Relaxed structures: I41/amd YSi2(001) on P63mc ZnS(10-10) [4H polytype]

3 cells of YSi2(001) on 1 of ZnS(10-10), with [010] along [1-210]; the film is strained by +4.8% and −4.0% in the plane and −0.1% along its normal. The learned potential PET-MAD placed the film on the substrate, for up to three pairs of terminations. DFT then relaxed up to 6 Å on each side of the interface, with the rest of the substrate held and the rest of the film rigid, and the same atoms of each slab alone.

The strained slab of I41/amd YSi2(001) alone (24 Si and 12 Y atoms), relaxed in r2SCAN+rVV10:
36
Lattice="3.7959 0 0 0 12.425 0 0 0 25.92" pbc="T T F"
Si 3.789 0.551 6.546
Si 3.789 4.692 6.546
Si 3.789 8.834 6.546
Y 1.891 2.621 7.622
Y 1.891 6.763 7.622
Y 1.891 10.905 7.623
Si 3.789 0.55 8.82
Si 3.789 4.692 8.819
Si 3.789 8.834 8.82
Si 3.79 2.621 9.98
Si 3.79 6.763 9.981
Si 3.79 10.905 9.981
Y 1.892 0.552 11.19
Y 1.892 4.694 11.19
Y 1.892 8.836 11.19
Si 3.789 2.625 12.277
Si 3.789 6.766 12.277
Si 3.789 10.908 12.277
Si 1.892 2.625 13.634
Si 1.892 6.766 13.634
Si 1.892 10.908 13.634
Y 3.79 0.553 14.696
Y 3.79 4.695 14.696
Y 3.79 8.836 14.696
Si 1.897 2.62 15.941
Si 1.897 6.762 15.941
Si 1.897 10.904 15.941
Si 1.894 0.547 17.104
Si 1.894 4.689 17.104
Si 1.894 8.83 17.104
Y 3.793 2.62 18.338
Y 3.793 6.761 18.338
Y 3.793 10.903 18.338
Si 1.894 0.548 19.4
Si 1.894 4.689 19.4
Si 1.894 8.831 19.4
